Relaxed structures from a DFT study of interstitial Fe at the 90° Shockley partial in Si (Fd-3m)

They can include metastable forms and reference structures, such as a clean host or a free molecule. Learned potentials proposed many of the starting structures, and made any amorphous part.

The defect in the dipole's cell (FeSi576, net moment 2 μB), relaxed in r2SCAN:
577
Lattice="18.8433 -18.9121 -0.0004 21.0148 18.9121 -0.0003 0 0 15.3992" pbc="T T T"
Si 16.455 -12.989 0.043
Si 23.083 -12.993 0.044
Si 18.67 -12.203 0.038
Si 25.255 -12.16 0.038
Si 11.928 -9.85 0.029
Si 7.475 -6.657 0.049
Si 9.705 -5.788 0.045
Si 30.715 5.792 0.039
Si 32.946 6.662 0.044
Si 26.253 9.061 0.005
Si 28.494 9.857 0.029
Si 15.168 12.167 0.029
Si 21.754 12.21 0.035
Si 17.34 13.002 0.035
Si 23.97 12.997 0.046
Si 21.011 -16.152 0.097
Si 16.555 -15.349 0.082
Si 9.696 -3.372 0.067
Si 31.766 -2.881 0.123
Si 5.069 -2.749 0.105
Si 35.357 2.758 0.09
Si 8.648 2.896 0.129
Si 30.722 3.375 0.053
Si 4.343 3.567 0.1
Si 17.247 15.355 0.088
Si 23.873 15.357 0.086
Si 19.423 16.162 0.092
Si 37.941 -0.393 0.168
Si 2.494 0.404 0.184
Si 35.676 0.401 0.216
Si 4.747 -0.393 0.256
Si 31.317 -0.599 0.474
Si 9.093 0.618 0.531
Si 11.361 0.628 1.425
Si 29.064 -0.612 1.462
Si 15.741 -0.395 1.698
Si 24.662 0.406 1.739
Si 26.432 -3.585 1.818
Si 13.147 -3.473 1.825
Si 19.895 -3.541 1.835
Si 28.649 -2.898 1.794
Si 15.447 -2.741 1.823
Si 22.129 -2.735 1.83
Si 22.403 -0.385 1.78
Si 18.001 0.397 1.769
Si 18.282 2.747 1.821
Si 24.968 2.752 1.835
Si 11.776 2.91 1.785
Si 27.269 3.486 1.843
Si 13.99 3.596 1.805
Si 20.519 3.552 1.838
Si 14.053 5.934 1.845
Si 15.293 -9.837 1.927
Si 21.946 -9.844 1.919
Si 28.519 -9.799 1.869
Si 17.525 -9.054 1.917
Si 24.142 -9.037 1.911
Si 30.735 -6.789 1.863
Si 17.556 -6.691 1.878
Si 24.162 -6.693 1.872
Si 13.083 -5.853 1.879
Si 19.788 -5.9 1.872
Si 26.367 -5.923 1.852
Si 20.628 5.911 1.872
Si 27.335 5.866 1.889
Si 16.259 6.7 1.864
Si 22.862 6.702 1.884
Si 9.686 6.797 1.862
Si 16.283 9.042 1.9
Si 22.896 9.064 1.92
Si 11.902 9.808 1.867
Si 25.128 9.849 1.934
Si 18.478 9.853 1.914
Si 17.7 -16.141 2.012
Si 19.896 -15.348 2.013
Si 13.092 -13.014 1.973
Si 19.788 -12.992 1.968
Si 15.319 -12.208 1.962
Si 21.985 -12.198 1.963
Si 10.813 -9.024 1.955
Si 10.826 -6.62 1.958
Si 32.915 -5.985 1.956
Si 6.318 -5.888 1.98
Si 32.859 -3.653 2.024
Si 6.246 -3.515 2.018
Si 34.988 -2.759 2.019
Si 8.466 -2.65 2.028
Si 31.96 2.661 2.008
Si 5.441 2.768 2.035
Si 34.182 3.526 2.003
Si 7.569 3.66 2.041
Si 7.508 5.991 1.969
Si 29.594 6.632 1.952
Si 29.608 9.035 1.955
Si 18.443 12.207 1.953
Si 25.105 12.219 1.968
Si 20.641 13.002 1.965
Si 20.542 15.358 2.007
Si 22.737 16.151 2.018
Si 1.42 -0.4 2.096
Si 39.029 0.412 2.079
Si 34.625 -0.411 2.171
Si 5.812 0.421 2.206
Si 32.342 0.319 2.327
Si 8.09 -0.312 2.39
Si 12.371 -0.304 3.421
Si 28.072 0.31 3.481
Si 25.768 -0.394 3.628
Si 14.663 0.406 3.595
Si 29.654 -3.746 3.742
Si 25.425 -2.737 3.735
Si 12.023 -2.646 3.741
Si 19.083 -0.398 3.699
Si 21.341 0.408 3.713
Si 14.996 2.75 3.722
Si 17.217 3.542 3.749
Si 10.773 3.757 3.736
Si 18.64 -9.839 3.847
Si 25.225 -9.824 3.84
Si 14.169 -9.045 3.847
Si 20.854 -9.046 3.839
Si 27.422 -9.048 3.796
Si 14.197 -6.665 3.808
Si 20.884 -6.688 3.8
Si 27.423 -6.728 3.78
Si 29.643 -6.051 3.778
Si 16.451 -5.9 3.797
Si 23.098 -5.884 3.793
Si 16.551 -3.537 3.754
Si 23.202 -3.528 3.755
Si 18.812 -2.749 3.757
Si 28.402 2.659 3.756
Si 21.608 2.76 3.759
Si 23.871 3.547 3.767
Si 17.322 5.899 3.789
Si 23.97 5.91 3.804
Si 10.779 6.062 3.775
Si 12.997 6.741 3.774
Si 19.537 6.701 3.8
Si 26.225 6.675 3.819
Si 13 9.062 3.794
Si 19.569 9.06 3.837
Si 15.201 9.826 3.829
Si 21.784 9.852 3.849
Si 21.01 -16.151 3.946
Si 16.565 -15.343 3.93
Si 16.461 -12.984 3.892
Si 23.084 -12.991 3.894
Si 18.675 -12.198 3.887
Si 25.256 -12.158 3.888
Si 11.93 -9.845 3.878
Si 7.474 -6.656 3.9
Si 9.704 -5.788 3.896
Si 9.695 -3.372 3.917
Si 35.37 2.766 3.936
Si 30.731 3.394 3.895
Si 4.343 3.568 3.949
Si 30.72 5.806 3.886
Si 32.952 6.67 3.892
Si 26.254 9.056 3.854
Si 28.493 9.858 3.88
Si 15.175 12.156 3.867
Si 21.753 12.212 3.887
Si 17.345 12.998 3.883
Si 23.968 12.999 3.897
Si 17.254 15.35 3.928
Si 23.872 15.358 3.939
Si 19.429 16.161 3.937
Si 31.788 -2.894 3.962
Si 5.069 -2.749 3.956
Si 37.976 -0.391 4.01
Si 2.49 0.404 4.029
Si 35.731 0.412 4.048
Si 8.648 2.897 3.979
Si 4.745 -0.393 4.104
Si 31.351 -0.611 4.314
Si 9.091 0.619 4.382
Si 29.118 -0.609 5.343
Si 11.359 0.629 5.276
Si 15.74 -0.395 5.544
Si 28.649 -2.889 5.638
Si 22.436 -0.386 5.628
Si 18 0.397 5.611
Si 24.712 0.398 5.59
Si 11.776 2.91 5.635
Si 28.519 -9.797 5.718
Si 30.734 -6.781 5.715
Si 17.56 -6.687 5.727
Si 24.165 -6.69 5.722
Si 13.083 -5.854 5.729
Si 19.793 -5.897 5.721
Si 26.37 -5.918 5.7
Si 26.434 -3.579 5.667
Si 13.147 -3.473 5.674
Si 19.904 -3.538 5.684
Si 15.446 -2.741 5.672
Si 22.143 -2.733 5.68
Si 18.283 2.746 5.67
Si 24.98 2.747 5.685
Si 27.281 3.476 5.693
Si 13.99 3.597 5.654
Si 20.52 3.552 5.685
Si 14.052 5.936 5.694
Si 20.629 5.911 5.72
Si 27.341 5.859 5.739
Si 16.257 6.708 5.718
Si 22.863 6.701 5.732
Si 9.686 6.799 5.712
Si 11.902 9.813 5.718
Si 13.102 -13 5.822
Si 19.789 -12.991 5.818
Si 15.328 -12.199 5.811
Si 21.986 -12.196 5.813
Si 15.298 -9.831 5.776
Si 21.948 -9.842 5.769
Si 10.814 -9.025 5.806
Si 17.529 -9.049 5.767
Si 24.143 -9.035 5.76
Si 10.826 -6.62 5.809
Si 32.926 -6.005 5.797
Si 6.318 -5.887 5.83
Si 32.896 -3.683 5.847
Si 31.977 2.701 5.844
Si 34.201 3.545 5.849
Si 7.508 5.992 5.819
Si 29.597 6.632 5.804
Si 29.609 9.035 5.805
Si 16.278 9.053 5.758
Si 22.897 9.064 5.769
Si 25.129 9.848 5.782
Si 18.476 9.855 5.766
Si 18.439 12.209 5.807
Si 25.106 12.218 5.817
Si 20.638 13.003 5.817
Si 17.702 -16.139 5.863
Si 19.898 -15.346 5.863
Si 6.246 -3.515 5.868
Si 35.011 -2.763 5.863
Si 8.466 -2.649 5.878
Si 1.426 -0.398 5.948
Si 39.04 0.415 5.933
Si 5.439 2.768 5.885
Si 7.568 3.661 5.891
Si 20.535 15.359 5.861
Si 22.733 16.152 5.87
Si 34.702 -0.407 5.996
Si 5.808 0.421 6.056
Si 32.463 0.377 6.065
Si 8.087 -0.312 6.24
Si 12.373 -0.304 7.27
Si 28.143 0.294 7.388
Si 14.665 0.406 7.444
Si 19.08 -0.398 7.539
Si 25.806 -0.392 7.5
Si 21.335 0.409 7.545
Si 27.42 -9.047 7.645
Si 20.885 -6.687 7.65
Si 27.42 -6.727 7.629
Si 29.636 -6.04 7.629
Si 16.451 -5.901 7.646
Si 23.099 -5.883 7.642
Si 29.643 -3.73 7.585
Si 16.55 -3.538 7.602
Si 23.211 -3.526 7.608
Si 18.811 -2.75 7.602
Si 25.438 -2.734 7.593
Si 12.024 -2.646 7.591
Si 14.996 2.75 7.571
Si 28.411 2.654 7.612
Si 21.608 2.76 7.604
Si 17.218 3.541 7.597
Si 23.871 3.547 7.611
Si 10.773 3.758 7.585
Si 17.322 5.898 7.637
Si 10.779 6.063 7.625
Si 12.998 6.742 7.623
Si 19.537 6.701 7.649
Si 13 9.062 7.643
Si 16.462 -12.983 7.743
Si 23.084 -12.991 7.744
Si 18.676 -12.198 7.737
Si 25.256 -12.158 7.737
Si 11.931 -9.847 7.729
Si 18.64 -9.838 7.697
Si 25.224 -9.824 7.69
Si 14.17 -9.046 7.697
Si 20.854 -9.046 7.689
Si 14.197 -6.666 7.658
Si 9.705 -5.788 7.746
Si 31.786 -2.889 7.737
Si 30.735 3.387 7.746
Si 30.724 5.8 7.735
Si 23.97 5.91 7.651
Si 26.226 6.675 7.665
Si 32.954 6.667 7.744
Si 19.57 9.059 7.687
Si 26.255 9.056 7.702
Si 15.194 9.844 7.69
Si 21.785 9.852 7.698
Si 28.494 9.857 7.731
Si 15.161 12.181 7.739
Si 21.753 12.212 7.737
Si 17.339 13.003 7.738
Si 23.969 12.999 7.747
Si 21.01 -16.151 7.798
Si 16.565 -15.342 7.782
Si 7.474 -6.656 7.75
Si 9.695 -3.372 7.767
Si 5.069 -2.749 7.806
Si 35.37 2.769 7.787
Si 8.647 2.897 7.828
Si 4.342 3.568 7.8
Si 17.243 15.354 7.792
Si 23.872 15.358 7.788
Si 19.422 16.162 7.794
Si 31.428 -0.576 7.913
Si 37.981 -0.388 7.863
Si 2.488 0.404 7.886
Si 35.742 0.42 7.906
Si 4.743 -0.392 7.957
Si 9.091 0.619 8.232
Si 11.359 0.629 9.125
Si 29.027 -0.587 9.364
Si 15.742 -0.395 9.392
Si 24.665 0.403 9.419
Si 26.422 -3.598 9.531
Si 13.148 -3.474 9.524
Si 19.897 -3.541 9.531
Si 28.64 -2.895 9.507
Si 15.448 -2.741 9.52
Si 22.132 -2.735 9.524
Si 22.405 -0.385 9.465
Si 18.004 0.396 9.457
Si 18.284 2.745 9.518
Si 24.971 2.748 9.531
Si 11.776 2.911 9.485
Si 27.273 3.48 9.539
Si 13.99 3.597 9.504
Si 20.521 3.55 9.532
Si 14.052 5.936 9.543
Si 15.293 -9.839 9.627
Si 21.944 -9.846 9.619
Si 28.518 -9.797 9.567
Si 17.524 -9.055 9.617
Si 24.139 -9.041 9.61
Si 30.726 -6.783 9.562
Si 17.557 -6.692 9.576
Si 24.155 -6.698 9.573
Si 13.083 -5.854 9.578
Si 19.789 -5.901 9.569
Si 26.361 -5.933 9.554
Si 20.63 5.91 9.569
Si 27.337 5.86 9.585
Si 16.257 6.706 9.566
Si 22.863 6.7 9.58
Si 9.686 6.799 9.561
Si 16.279 9.051 9.606
Si 22.897 9.064 9.618
Si 11.902 9.812 9.565
Si 25.129 9.847 9.63
Si 18.476 9.856 9.615
Si 17.698 -16.14 9.716
Si 19.895 -15.348 9.715
Si 13.092 -13.02 9.673
Si 19.787 -12.993 9.669
Si 15.319 -12.211 9.662
Si 21.984 -12.2 9.663
Si 10.813 -9.026 9.655
Si 10.826 -6.621 9.658
Si 6.318 -5.887 9.68
Si 32.893 -5.945 9.66
Si 32.823 -3.597 9.72
Si 6.245 -3.515 9.718
Si 34.978 -2.743 9.717
Si 8.466 -2.649 9.728
Si 31.958 2.647 9.693
Si 5.44 2.768 9.736
Si 34.182 3.518 9.703
Si 7.568 3.66 9.74
Si 7.508 5.992 9.668
Si 29.597 6.625 9.653
Si 29.61 9.031 9.655
Si 18.44 12.21 9.656
Si 25.106 12.218 9.666
Si 20.638 13.004 9.666
Si 20.538 15.36 9.71
Si 22.735 16.153 9.72
Si 1.419 -0.399 9.804
Si 34.692 -0.388 9.849
Si 39.029 0.413 9.795
Fe 31.089 -1.442 9.938
Si 32.432 0.328 9.947
Si 5.809 0.421 9.907
Si 8.088 -0.312 10.091
Si 12.374 -0.304 11.119
Si 27.909 0.332 11.249
Si 14.668 0.406 11.293
Si 25.405 -2.746 11.445
Si 12.024 -2.646 11.44
Si 19.076 -0.399 11.39
Si 25.663 -0.395 11.359
Si 21.33 0.409 11.398
Si 14.997 2.75 11.42
Si 17.219 3.54 11.446
Si 10.774 3.759 11.435
Si 18.636 -9.843 11.547
Si 25.217 -9.834 11.54
Si 14.166 -9.051 11.547
Si 20.849 -9.051 11.539
Si 27.413 -9.064 11.497
Si 14.195 -6.669 11.507
Si 20.877 -6.693 11.5
Si 27.404 -6.748 11.483
Si 29.622 -6.085 11.484
Si 16.449 -5.903 11.496
Si 23.089 -5.891 11.493
Si 29.614 -3.786 11.465
Si 16.549 -3.54 11.452
Si 23.188 -3.536 11.456
Si 18.81 -2.751 11.452
Si 28.367 2.659 11.474
Si 21.606 2.76 11.455
Si 23.867 3.548 11.46
Si 17.323 5.897 11.485
Si 23.969 5.911 11.501
Si 10.78 6.064 11.474
Si 12.998 6.743 11.473
Si 19.538 6.7 11.498
Si 26.224 6.676 11.514
Si 13 9.064 11.492
Si 19.57 9.059 11.535
Si 15.193 9.848 11.53
Si 21.785 9.851 11.547
Si 21.008 -16.154 11.648
Si 16.558 -15.347 11.633
Si 16.457 -12.988 11.593
Si 23.081 -12.996 11.594
Si 18.671 -12.202 11.588
Si 25.252 -12.165 11.588
Si 11.927 -9.854 11.578
Si 7.475 -6.657 11.599
Si 9.705 -5.789 11.595
Si 9.696 -3.372 11.616
Si 35.361 2.762 11.643
Si 30.716 3.355 11.599
Si 4.34 3.565 11.65
Si 30.714 5.78 11.584
Si 32.944 6.657 11.593
Si 26.254 9.057 11.551
Si 28.494 9.855 11.58
Si 15.159 12.187 11.571
Si 21.753 12.211 11.586
Si 17.338 13.005 11.584
Si 23.969 12.998 11.596
Si 17.24 15.357 11.626
Si 23.872 15.358 11.638
Si 19.419 16.163 11.639
Si 31.739 -2.945 11.731
Si 5.069 -2.749 11.656
Si 37.962 -0.391 11.728
Si 2.486 0.402 11.737
Si 8.649 2.897 11.678
Si 4.742 -0.393 11.807
Si 35.712 0.411 11.778
Si 31.159 -0.622 12.084
Si 9.094 0.619 12.081
Si 11.362 0.629 12.974
Si 28.959 -0.61 13.079
Si 15.742 -0.396 13.243
Si 22.376 -0.386 13.334
Si 18.003 0.395 13.31
Si 24.62 0.41 13.299
Si 11.777 2.911 13.334
Si 28.519 -9.8 13.419
Si 30.734 -6.79 13.418
Si 17.554 -6.693 13.427
Si 24.15 -6.704 13.423
Si 13.083 -5.855 13.428
Si 19.786 -5.902 13.421
Si 26.352 -5.94 13.404
Si 26.405 -3.606 13.374
Si 13.147 -3.474 13.373
Si 19.892 -3.543 13.384
Si 28.608 -2.906 13.356
Si 15.447 -2.741 13.371
Si 22.126 -2.738 13.38
Si 18.284 2.744 13.368
Si 24.959 2.753 13.387
Si 27.259 3.497 13.399
Si 13.991 3.597 13.353
Si 20.52 3.55 13.383
Si 14.053 5.936 13.392
Si 20.63 5.91 13.419
Si 27.331 5.871 13.442
Si 16.258 6.708 13.413
Si 22.863 6.701 13.43
Si 9.686 6.797 13.412
Si 16.278 9.054 13.449
Si 11.904 9.806 13.418
Si 13.088 -13.02 13.523
Si 19.785 -12.995 13.519
Si 15.316 -12.211 13.512
Si 21.982 -12.202 13.513
Si 15.291 -9.84 13.477
Si 21.941 -9.849 13.469
Si 17.523 -9.056 13.467
Si 10.813 -9.028 13.504
Si 24.135 -9.045 13.461
Si 10.826 -6.622 13.508
Si 32.914 -5.978 13.51
Si 6.319 -5.887 13.529
Si 7.508 5.991 13.519
Si 29.595 6.622 13.501
Si 29.609 9.029 13.504
Si 22.897 9.064 13.467
Si 25.129 9.847 13.48
Si 18.476 9.856 13.464
Si 18.438 12.21 13.503
Si 25.107 12.218 13.515
Si 20.638 13.003 13.515
Si 17.697 -16.143 13.566
Si 19.893 -15.35 13.564
Si 32.884 -3.646 13.613
Si 6.247 -3.515 13.567
Si 35.005 -2.749 13.566
Si 8.467 -2.649 13.577
Si 39.026 0.41 13.648
Si 31.95 2.654 13.556
Si 5.44 2.767 13.585
Si 34.175 3.52 13.554
Si 7.569 3.66 13.59
Si 20.533 15.359 13.558
Si 22.732 16.151 13.569
Si 1.418 -0.4 13.656
Si 34.61 -0.409 13.703
Si 5.811 0.421 13.755
Si 8.09 -0.312 13.939
Si 32.315 0.306 13.85
Si 12.375 -0.304 14.97
Si 27.987 0.319 15.046
Si 14.668 0.406 15.144
Si 19.068 -0.399 15.25
Si 25.71 -0.397 15.19
Si 27.42 -9.053 15.346
Si 27.419 -6.734 15.33
Si 29.637 -6.055 15.329
Si 16.449 -5.902 15.347
Si 23.091 -5.89 15.344
Si 29.641 -3.752 15.289
Si 16.547 -3.539 15.303
Si 23.19 -3.534 15.309
Si 18.807 -2.751 15.306
Si 25.41 -2.744 15.291
Si 12.025 -2.646 15.29
Si 21.317 0.411 15.264
Si 14.997 2.75 15.27
Si 28.383 2.659 15.309
Si 21.602 2.762 15.309
Si 17.219 3.54 15.295
Si 23.863 3.552 15.316
Si 10.774 3.757 15.285
Si 17.323 5.896 15.333
Si 10.78 6.062 15.325
Si 12.998 6.738 15.323
Si 19.538 6.7 15.348
Si 13.001 9.057 15.344
Si 18.635 -9.843 15.397
Si 25.223 -9.827 15.39
Si 20.849 -9.05 15.389
Si 14.166 -9.049 15.397
Si 14.195 -6.668 15.358
Si 20.878 -6.692 15.351
Si 23.967 5.914 15.354
Si 26.221 6.683 15.369
Si 19.57 9.058 15.384
Si 15.198 9.833 15.382
Si 21.786 9.85 15.397
